Relaxed crystal structures

GeTe2 (I4/mcm), relaxed in r2SCAN+rVV10:
{"group": "I4/mcm", "cell": {"a": 6.69, "c": 7.43}, "sites": [["Ge", "4a", 0, 0, 0.25], ["Te", "8h", 0.148, 0.648, 0]]}

PbSe2 (I4/mcm), relaxed in PBEsol:
{"group": "I4/mcm", "cell": {"a": 6.378, "c": 7.722}, "sites": [["Pb", "4a", 0, 0, 0.25], ["Se", "8h", 0.1324, 0.6324, 0]]}

PbTe2 (I4/mcm), relaxed in PBEsol:
{"group": "I4/mcm", "cell": {"a": 6.909, "c": 8.072}, "sites": [["Pb", "4a", 0, 0, 0.25], ["Te", "8h", 0.143, 0.643, 0]]}

PbPo2 (I4/mcm), relaxed in r2SCAN+rVV10:
{"group": "I4/mcm", "cell": {"a": 7.165, "c": 8.295}, "sites": [["Pb", "4a", 0, 0, 0.25], ["Po", "8h", 0.1475, 0.6475, 0]]}
